Relaxed crystal structures

Sr2TiSi2O8 (P4bm), relaxed in HSE06:
{"group": "P4bm", "cell": {"a": 8.418, "c": 5.046}, "sites": [["Sr", "4c", 0.1733, 0.6733, 0], ["Ti", "2a", 0, 0, 0.4383], ["Si", "4c", 0.3704, 0.8704, 0.4652], ["O", "2a", 0, 0, 0.7694], ["O", "2b", 0.5, 0, 0.3441], ["O", "4c", 0.3706, 0.8706, 0.7798], ["O", "8d", 0.0797, 0.206, 0.3218]]}

SrHgSiS4 (Ama2), relaxed in HSE06:
{"group": "Ama2", "cell": {"a": 10.436, "b": 10.305, "c": 6.377}, "sites": [["Sr", "4a", 0, 0, 0], ["Hg", "4b", 0.25, 0.1657, 0.4456], ["Si", "4b", 0.25, 0.2824, 0.9879], ["S", "4b", 0.25, 0.1028, 0.8134], ["S", "4b", 0.25, 0.4311, 0.761], ["S", "8c", 0.0863, 0.2733, 0.1879]]}

BaSrSiS4 (P21/m), relaxed in HSE06:
{"group": "P2_1/m", "cell": {"a": 6.672, "b": 6.733, "c": 8.569, "beta": 108.33}, "sites": [["Ba", "2e", 0.2191, 0.25, 0.4263], ["Sr", "2e", 0.2794, 0.25, 0.952], ["Si", "2e", 0.7159, 0.25, 0.8032], ["S", "2e", 0.8864, 0.25, 0.0565], ["S", "2e", 0.9093, 0.25, 0.6473], ["S", "4f", 0.4913, 0.503, 0.2518]]}

BaSrSiS4 (Pnma), relaxed in HSE06:
{"group": "Pnma", "cell": {"a": 8.725, "b": 6.741, "c": 11.942}, "sites": [["Ba", "4c", 0.63, 0.25, 0.4159], ["Sr", "4c", 0.9871, 0.25, 0.6684], ["Si", "4c", 0.2255, 0.25, 0.4219], ["S", "4c", 0.9853, 0.25, 0.4143], ["S", "4c", 0.3126, 0.25, 0.5877], ["S", "8d", 0.3116, -0.0075, 0.345]]}

Li2SrSiS4 (I-42m), relaxed in HSE06:
{"group": "I-42m", "cell": {"a": 6.486, "c": 7.778}, "sites": [["Li", "4d", 0, 0.5, 0.25], ["Sr", "2a", 0, 0, 0], ["Si", "2b", 0, 0, 0.5], ["S", "8i", 0.1898, 0.1898, 0.3429]]}

Sr2Al2SiO7 (P21), relaxed in HSE06:
{"group": "P2_1", "cell": {"a": 5.28, "b": 7.836, "c": 7.848, "beta": 89.6}, "sites": [["Sr", "2a", 0.0047, 0, 0.0981], ["Sr", "2a", 0.0175, 0.6771, 0.4234], ["Al", "2a", 0.4677, 0.4752, 0.6077], ["Al", "2a", 0.4991, 0.3337, 0.2466], ["Si", "2a", 0.4573, 0.1916, 0.8915], ["O", "2a", 0.2079, 0.9766, 0.388], ["O", "2a", 0.2402, 0.6924, 0.1044], ["O", "2a", 0.3155, 0.6646, 0.6785], ["O", "2a", 0.3204, 0.4196, 0.4141], ["O", "2a", 0.3206, 0.2515, 0.0719], ["O", "2a", 0.3285, 0.0058, 0.8473], ["O", "2a", 0.3384, 0.3213, 0.7502]]}

SrZnSiS4 (Ama2), relaxed in HSE06:
{"group": "Ama2", "cell": {"a": 10.455, "b": 10.194, "c": 6.115}, "sites": [["Sr", "4a", 0, 0, 0], ["Zn", "4b", 0.25, 0.1548, 0.4321], ["Si", "4b", 0.25, 0.28, 0.9986], ["S", "4b", 0.25, 0.1075, 0.7975], ["S", "4b", 0.25, 0.4386, 0.7772], ["S", "8c", 0.0906, 0.2625, 0.2153]]}

Sr2Al2SiO7 (Cmm2), relaxed in HSE06:
{"group": "Cmm2", "cell": {"a": 11.137, "b": 11.051, "c": 5.295}, "sites": [["Sr", "4d", 0.3447, 0, 0.51], ["Sr", "4e", 0, 0.1687, 0.4872], ["Al", "4c", 0.25, 0.25, 0.0141], ["Al", "4e", 0, 0.3581, 0.0397], ["Si", "4d", 0.1406, 0, 0.9663], ["O", "2a", 0, 0, 0.8518], ["O", "2b", 0, 0.5, 0.1773], ["O", "4d", 0.1404, 0, 0.2669], ["O", "4e", 0, 0.3576, 0.7149], ["O", "8f", 0.2027, 0.1191, 0.8333], ["O", "8f", 0.1253, 0.2904, 0.1895]]}

Na4Sr2SiAs4 (Cmc21), relaxed in HSE06:
{"group": "Cmc2_1", "cell": {"a": 9.479, "b": 16.599, "c": 7.486}, "sites": [["Na", "8b", 0.2664, 0.0675, 0.02], ["Na", "4a", 0, 0.3639, 0.0082], ["Na", "4a", 0, 0.0298, 0.7031], ["Sr", "8b", 0.2149, 0.2363, 0.692], ["Si", "4a", 0, 0.1654, 0.3107], ["As", "8b", 0.2063, 0.098, 0.4065], ["As", "4a", 0, 0.3069, 0.4103], ["As", "4a", 0, 0.1758, 0.9887]]}
